Relaxed structures: R-3m TlBiTe2(10-14) on P42/mnm MgSb2O6(100)

1 cell of TlBiTe2(10-14) on 1 of MgSb2O6(100), with [1-210] along [010]; the film is strained by +2.6% and −1.5% in the plane and +0.2% along its normal. The learned potential PET-MAD placed the film on the substrate, for up to three pairs of terminations. DFT then relaxed up to 6 Å on each side of the interface, with the rest of the substrate held and the rest of the film rigid, and the same atoms of each slab alone.

The interface (7 Bi, 8 Mg, 48 O, 16 Sb, 14 Te and 7 Tl atoms), relaxed in r2SCAN+rVV10:
100
Lattice="4.6503 0 0 0 9.2538 0 0 0 53.76" pbc="T T F"
O 2.917 2.961 6.639
O 2.921 6.292 6.64
O 3.145 0 6.769
Mg 2.368 4.627 7.613
Sb 2.409 1.557 7.747
Sb 2.41 7.695 7.747
O 1.311 0 8.473
O 1.269 3.017 8.585
O 1.268 6.237 8.584
O 3.679 1.556 9.224
O 3.696 4.627 9.19
O 3.677 7.698 9.225
Mg 0.024 0 10.102
Sb 4.636 3.082 10.075
Sb 4.635 6.173 10.074
O 0.942 1.589 10.985
O 0.886 4.628 10.952
O 0.942 7.665 10.985
O 3.221 0.001 11.54
O 3.256 3.043 11.503
O 3.256 6.211 11.504
Sb 2.325 1.55 12.418
Mg 2.325 4.627 12.418
Sb 2.325 7.703 12.418
O 1.437 0 13.307
O 1.404 3.041 13.339
O 1.404 6.212 13.339
O 3.729 1.585 13.823
O 3.729 7.668 13.823
O 3.762 4.627 13.855
Mg 0 0 14.744
Sb 0 3.076 14.744
Sb 0 6.177 14.744
O 0.888 4.627 15.632
O 0.921 1.585 15.664
O 0.921 7.668 15.664
O 3.246 3.041 16.148
O 3.246 6.212 16.148
O 3.213 0 16.18
Sb 2.325 1.55 17.069
Mg 2.325 4.627 17.069
Sb 2.325 7.703 17.069
O 1.437 0 17.957
O 1.404 3.041 17.99
O 1.404 6.212 17.99
O 3.729 1.585 18.473
O 3.762 4.627 18.506
O 3.729 7.668 18.473
Mg 0 0 19.394
Sb 0 3.076 19.394
Sb 0 6.177 19.394
O 0.944 1.572 20.269
O 0.897 4.629 20.266
O 0.939 7.658 20.313
O 3.28 3.035 20.808
O 3.26 6.221 20.842
O 3.228 9.211 20.867
Sb 2.335 1.522 21.671
Mg 2.319 4.647 21.726
Sb 2.289 7.682 21.785
O 1.364 3.028 22.486
O 1.381 0.028 22.589
O 1.299 6.221 22.666
O 3.603 1.613 23.181
O 3.658 4.606 23.267
O 3.602 7.673 23.278
Sb 0.091 3.096 23.917
Mg 0.035 0.055 24.098
Sb 4.642 6.19 24.204
O 1.008 4.563 24.841
O 0.851 7.731 25.045
O 0.622 1.74 25.107
Te 3.339 5.628 26.754
Tl 1.068 2.994 27.381
Bi 1.019 7.681 27.367
Te 3.322 0.52 27.514
Te 1.014 7.242 30.513
Bi 3.326 0.167 30.641
Tl 3.342 4.779 30.586
Te 1.007 2.305 30.794
Te 3.333 0.127 33.774
Bi 1.008 2.287 33.879
Tl 1.006 6.915 33.882
Te 3.333 4.445 33.981
Te 1.007 2.28 37.039
Bi 3.333 4.44 37.144
Tl 3.332 9.068 37.147
Te 1.008 6.598 37.247
Te 3.333 4.433 40.305
Tl 1.006 1.967 40.413
Bi 1.008 6.593 40.41
Te 3.333 8.751 40.512
Te 1.007 6.437 43.605
Tl 3.332 3.991 43.721
Te 1.005 1.508 43.755
Bi 3.33 8.536 43.759
Bi 1.006 1.62 46.699
Te 3.327 8.623 46.804
Te 3.328 3.653 46.996
Tl 1.007 6.128 47.029

The strained slab of R-3m TlBiTe2(10-14) alone (7 Bi, 14 Te and 7 Tl atoms), relaxed in r2SCAN+rVV10:
28
Lattice="4.6503 0 0 0 9.2538 0 0 0 33.6" pbc="T T F"
Te 3.335 5.093 6.947
Tl 1.01 2.637 7.022
Te 3.335 0.137 7.154
Bi 1.011 7.147 7.283
Bi 3.334 0.24 10.183
Tl 3.335 4.783 10.195
Te 1.009 7.274 10.215
Te 1.009 2.336 10.349
Te 3.336 0.041 13.432
Bi 1.011 2.201 13.537
Tl 1.01 6.829 13.54
Te 3.337 4.359 13.639
Te 1.01 2.194 16.698
Bi 3.336 4.354 16.803
Tl 3.335 8.982 16.806
Te 1.011 6.512 16.905
Te 3.336 4.347 19.964
Tl 1.01 1.881 20.071
Bi 1.011 6.507 20.068
Te 3.337 8.665 20.171
Te 1.01 6.351 23.263
Te 1.008 1.423 23.414
Tl 3.335 3.906 23.379
Bi 3.333 8.45 23.418
Bi 1.009 1.534 26.357
Te 3.33 8.537 26.463
Te 3.331 3.568 26.655
Tl 1.01 6.043 26.687
